Relaxed surfaces of TiW2Ga2B4 (Immm)

Miller indices refer to the conventional cell with roughly a = 3.2 Å, b = 19.1 Å, c = 3.1 Å. A slab's termination, or an adsorbate's site, needn't be the most stable one. Unless it was free, the lattice is the bulk crystal's, which may come from another functional.

A (010) slab (8 B, 4 Ga, 2 Ti and 4 W atoms), relaxed in r2SCAN:
18
Lattice="3.0977 0 0 0 3.1885 0 0 0 32.5978" pbc="T T F"
Ga 1.549 0 7.315
W 0 1.594 8.962
B 1.549 0 9.696
B 0 0 10.612
Ti 1.549 1.594 11.492
B 0 0 12.378
B 1.549 0 13.268
W 0 1.594 14.058
Ga 1.549 0 15.62
Ga 0 1.594 16.978
W 1.549 0 18.539
B 0 1.594 19.33
B 1.549 1.594 20.22
Ti 0 0 21.106
B 1.549 1.594 21.986
B 0 1.594 22.902
W 1.549 0 23.636
Ga 0 1.594 25.283

A (010) slab (24 B, 12 Ga, 6 Ti and 12 W atoms), relaxed in r2SCAN with the first 30 atoms held:
54
Lattice="4.4455 0 0 -2.0302 6.6654 0 0 0 33.9553" pbc="T T F"
B 2.223 0 11.967
B 0.064 2.222 11.967
B 2.351 4.444 11.967
Ti 0 0 12.853
Ti 2.287 2.222 12.853
Ti 0.128 4.444 12.853
B 2.223 0 13.738
B 0.064 2.222 13.738
B 2.351 4.444 13.738
B 1.143 1.111 14.626
B -1.015 3.333 14.626
B 1.272 5.555 14.626
W 3.366 1.111 15.419
W 1.208 3.333 15.419
W -0.951 5.555 15.419
Ga 1.143 1.111 16.978
Ga -1.015 3.333 16.978
Ga 1.272 5.555 16.978
Ga 3.366 1.111 18.335
Ga 1.208 3.333 18.335
Ga -0.951 5.555 18.335
W 1.143 1.111 19.894
W -1.015 3.333 19.894
W 1.272 5.555 19.894
B 3.366 1.111 20.687
B 1.208 3.333 20.687
B -0.951 5.555 20.687
B 0 0 21.574
B 2.287 2.222 21.574
B 0.128 4.444 21.574
Ga -0.951 5.555 7.038
Ga 1.124 1.075 8.55
Ga -0.995 3.369 8.55
Ga 1.272 5.555 8.556
W 3.36 1.124 10.315
W 1.214 3.32 10.315
W -0.951 5.555 10.343
B 1.141 1.11 11.042
B -1.013 3.333 11.042
B 1.272 5.555 11.042
Ti 0.064 2.222 22.452
Ti 2.353 4.445 22.464
Ti 0.19 6.664 22.464
B 2.287 2.222 23.338
B 0.123 4.452 23.349
B -2.025 6.657 23.349
B 3.377 1.122 24.232
B 1.197 3.321 24.232
B -0.951 5.555 24.32
W 1.152 1.107 24.999
W 3.421 3.336 24.999
W 1.272 5.555 25.001
Ga 3.371 1.03 26.54
Ga 1.203 3.414 26.54
